Relaxed surfaces of CaPtGe2 (Immm)

Miller indices refer to the conventional cell with roughly a = 4.4 Å, b = 8.9 Å, c = 16.1 Å. A slab's termination, or an adsorbate's site, needn't be the most stable one. Unless it was free, the lattice is the bulk crystal's, which may come from another functional.

A (001) slab (8 Ca, 16 Ge and 8 Pt atoms), relaxed in r2SCAN:
32
Lattice="4.4174 0 0 0 8.8515 0 0 0 29.609" pbc="T T F"
Ca 0 0 7.496
Ge 0 3.175 7.754
Ge 0 5.677 7.754
Pt 2.209 2.156 8.454
Pt 2.209 6.696 8.454
Ge 2.209 4.426 9.399
Ge 2.209 0 9.563
Ca 0 2.18 10.831
Ca 0 6.672 10.831
Ge 2.209 0 11.988
Ge 2.209 4.426 11.954
Pt 2.209 2.216 13.166
Pt 2.209 6.636 13.166
Ge 0 3.115 13.961
Ge 0 5.737 13.961
Ca 0 0 14.055
Ge 2.209 1.311 15.648
Ca 2.209 4.426 15.554
Ge 2.209 7.54 15.648
Pt 0 2.21 16.443
Pt 0 6.642 16.443
Ge 0 4.426 17.621
Ge 0 0 17.655
Ca 2.209 2.246 18.778
Ca 2.209 6.605 18.778
Ge 0 4.426 20.046
Ge 0 0 20.211
Pt 0 2.27 21.155
Pt 0 6.582 21.155
Ge 2.209 1.251 21.855
Ge 2.209 7.6 21.855
Ca 2.209 4.426 22.113

A (103) slab (12 Ca, 24 Ge and 12 Pt atoms), relaxed in r2SCAN:
48
Lattice="8.8515 0 0 -4.4257 10.4297 0 0 0 24.6256" pbc="T T F"
Ge 3.152 2.606 7.591
Ge 5.7 2.606 7.591
Ca 0 2.691 7.587
Ge 4.426 10.043 8.072
Ge 0 10.092 8.302
Pt 2.17 0.533 8.687
Pt 6.681 0.533 8.687
Ca -2.255 7.658 9.02
Ca 2.255 7.658 9.02
Pt 2.213 4.335 9.163
Pt 6.639 4.335 9.163
Ge 4.426 5.352 9.345
Ge 0 5.359 9.519
Ge 1.291 2.332 10.312
Ge 7.561 2.332 10.312
Ca 4.426 2.356 10.417
Ge -1.344 10.108 10.908
Ge 1.344 10.108 10.908
Ca 4.426 10.067 11.061
Ge 4.426 7.013 11.245
Ge 0 7.08 11.304
Pt -2.19 8.037 12.119
Pt 2.19 8.037 12.119
Ca 2.199 4.817 12.313
Ca 6.653 4.817 12.313
Pt 2.19 1.596 12.507
Pt 6.661 1.596 12.507
Ge 0 2.554 13.322
Ge 4.426 2.621 13.38
Ca 0 9.997 13.564
Ge -3.082 9.955 13.717
Ge 3.082 9.955 13.717
Ca 4.426 7.278 14.208
Ge -1.291 7.302 14.313
Ge 1.291 7.302 14.313
Ge 0 4.275 15.106
Ge 4.426 4.282 15.281
Pt -2.213 5.299 15.462
Pt 2.213 5.299 15.462
Ca 2.255 1.976 15.606
Ca 6.596 1.976 15.606
Pt -2.17 9.101 15.939
Pt 2.17 9.101 15.939
Ge 4.426 9.972 16.324
Ge 0 10.02 16.554
Ca 0 6.943 17.039
Ge 3.152 7.028 17.035
Ge 5.7 7.028 17.035

A (105) slab (16 Ca, 32 Ge and 16 Pt atoms), relaxed in r2SCAN:
64
Lattice="8.8515 0 0 -4.4257 13.6686 0 0 0 24.0869" pbc="T T F"
Pt 2.239 3.337 7.919
Pt 6.612 3.338 7.919
Ge 4.426 8.897 7.92
Ca 4.426 1.039 7.992
Ca 4.426 11.988 8.019
Ge -1.313 11.952 8.074
Ge 1.313 11.953 8.076
Ge 0 4.208 8.191
Ge 0.001 8.812 8.17
Ge 1.25 1.177 8.327
Ge 7.601 1.177 8.328
Ge 4.425 4.216 8.263
Ca 2.28 6.507 8.299
Ca 6.572 6.507 8.299
Pt -2.252 9.737 8.68
Pt 2.254 9.738 8.682
Pt -2.181 13.385 10.098
Pt 2.182 13.386 10.1
Ge 4.426 5.428 10.409
Ge 0 5.452 10.403
Ge -1.335 8.395 10.649
Ge 1.333 8.394 10.648
Ca 0 11.092 10.733
Ge -3.121 11.151 10.678
Ge 3.12 11.151 10.679
Ca 2.285 3.012 10.815
Ca 6.567 3.011 10.815
Ge 0 0.513 10.886
Ca 4.426 8.396 10.854
Ge 4.425 0.441 11.04
Pt 2.183 6.156 11.447
Pt 6.67 6.155 11.447
Pt -2.244 9.868 12.64
Pt 2.243 9.867 12.64
Ge 4.426 1.913 13.047
Ge 0 1.841 13.201
Ca 0 7.627 13.233
Ca -2.141 13.012 13.272
Ca 2.141 13.011 13.272
Ge -1.305 4.872 13.409
Ge 1.305 4.872 13.408
Ca 4.426 4.931 13.354
Ge 3.093 7.629 13.439
Ge 5.761 7.628 13.438
Ge -0.001 10.595 13.678
Ge 4.426 10.571 13.684
Pt 2.244 2.637 13.987
Pt 6.607 2.638 13.989
Pt 2.172 6.285 15.405
Pt 6.678 6.286 15.407
Ge 1.25 1.178 15.759
Ge 7.601 1.177 15.76
Ca -2.146 9.516 15.788
Ca 2.145 9.516 15.788
Ge 0 11.807 15.824
Ge 4.425 7.211 15.917
Ge 4.426 11.815 15.896
Ge 3.112 4.07 16.011
Ge 5.738 4.071 16.013
Ca 4.425 1.315 16.095
Ca 0 4.035 16.068
Ge 0 7.126 16.166
Pt -2.187 12.685 16.168
Pt 2.186 12.686 16.168

A (100) slab (20 Ca, 40 Ge and 20 Pt atoms), relaxed in r2SCAN:
80
Lattice="8.8515 0 0 0 16.1088 0 0 0 23.8547" pbc="T T F"
Ge 4.426 6.775 7.238
Ge 4.426 9.334 7.238
Ge 3.149 3.262 7.374
Ge 5.702 3.262 7.374
Ca 0 3.535 7.39
Ge 0 6.746 7.396
Ge 0 9.363 7.396
Ca 0 12.574 7.39
Ge 3.149 12.847 7.374
Ge 5.702 12.847 7.374
Pt 2.234 5.691 7.682
Pt 6.618 5.691 7.682
Pt 2.234 10.418 7.682
Pt 6.618 10.418 7.682
Ca 2.293 0 7.793
Ca 6.558 0 7.793
Ge 0 1.253 9.557
Ge 4.426 1.288 9.632
Ge 4.426 14.821 9.632
Ge 0 14.856 9.557
Pt 2.22 2.412 9.696
Pt 6.631 2.412 9.696
Ca 4.426 4.831 9.706
Ca 2.24 8.054 9.685
Ca 6.612 8.054 9.685
Ca 4.426 11.278 9.706
Pt 2.22 13.697 9.696
Pt 6.631 13.697 9.696
Ge 1.298 4.847 9.774
Ge 7.553 4.847 9.774
Ge 1.298 11.262 9.774
Ge 7.553 11.262 9.774
Ca 2.218 0 11.927
Ca 6.634 0 11.927
Ca 0 3.188 11.927
Ge 3.103 3.213 11.927
Ge 5.748 3.213 11.927
Pt 2.216 5.686 11.927
Pt 6.636 5.686 11.927
Ge 0 6.83 11.927
Ge 4.426 6.856 11.927
Ge 0 9.279 11.927
Ge 4.426 9.252 11.927
Pt 2.216 10.423 11.927
Pt 6.636 10.423 11.927
Ca 0 12.921 11.927
Ge 3.103 12.896 11.927
Ge 5.748 12.896 11.927
Ge 1.298 4.847 14.081
Ca 4.426 4.831 14.149
Ge 7.553 4.847 14.081
Ge 1.298 11.262 14.081
Ca 4.426 11.278 14.149
Ge 7.553 11.262 14.081
Ge 4.426 1.288 14.222
Pt 2.22 2.412 14.159
Pt 6.631 2.412 14.159
Ca 2.24 8.054 14.17
Ca 6.612 8.054 14.17
Pt 2.22 13.697 14.159
Pt 6.631 13.697 14.159
Ge 4.426 14.821 14.222
Ge 0 1.253 14.298
Ge 0 14.856 14.298
Ca 2.293 0 16.061
Ca 6.558 0 16.061
Pt 2.234 5.691 16.172
Pt 6.618 5.691 16.172
Pt 2.234 10.418 16.172
Pt 6.618 10.418 16.172
Ge 3.149 3.262 16.481
Ge 5.702 3.262 16.481
Ca 0 3.535 16.465
Ge 0 6.746 16.459
Ge 0 9.363 16.459
Ca 0 12.574 16.465
Ge 3.149 12.847 16.481
Ge 5.702 12.847 16.481
Ge 4.426 6.775 16.617
Ge 4.426 9.334 16.617

A (101) slab (12 Ca, 24 Ge and 12 Pt atoms), relaxed in r2SCAN:
48
Lattice="8.8515 0 0 -4.4257 8.3518 0 0 0 27.8003" pbc="T T F"
Ca -2.115 8.302 7.941
Ge 3.155 3.216 8.26
Ge 5.694 3.268 8.343
Ca -0.019 3.359 8.383
Ge 4.387 6.571 9.005
Pt 2.234 5.4 9.205
Pt -2.215 5.527 9.167
Ge 0.076 6.536 9.171
Ge -0.046 0.613 9.836
Ge 4.469 0.639 10.091
Pt 2.215 1.769 10.239
Pt 6.646 1.823 10.206
Ge -1.305 4.119 10.989
Ge 1.283 4.066 11.01
Ca 4.408 4.097 10.974
Ca 2.244 7.206 11.73
Ca -2.239 7.191 11.781
Ca -0.012 1.948 12.634
Ge 3.113 1.907 12.587
Ge 5.752 1.908 12.573
Pt -2.207 4.303 13.296
Pt 2.21 4.304 13.302
Ge 4.425 5.439 13.642
Ge -0.001 5.385 13.692
Ge 0.001 7.814 14.108
Ge 4.427 7.76 14.158
Pt 2.216 0.543 14.498
Pt 6.633 0.544 14.504
Ge -1.326 2.939 15.227
Ge 1.312 2.941 15.214
Ca 4.438 2.899 15.166
Ca 2.239 6.008 16.019
Ca -2.244 5.993 16.07
Ge 5.73 0.728 16.811
Ca 0.017 0.75 16.827
Ge 3.142 0.782 16.79
Pt 6.632 3.024 17.595
Pt 2.211 3.078 17.562
Ge -0.043 4.208 17.709
Ge 4.472 4.234 17.964
Ge -0.076 6.663 18.63
Pt 2.215 7.672 18.633
Pt -2.234 7.799 18.595
Ge 4.465 6.628 18.795
Ca 4.445 1.488 19.417
Ge 1.271 1.631 19.54
Ge 7.583 1.579 19.458
Ca 2.115 4.897 19.859
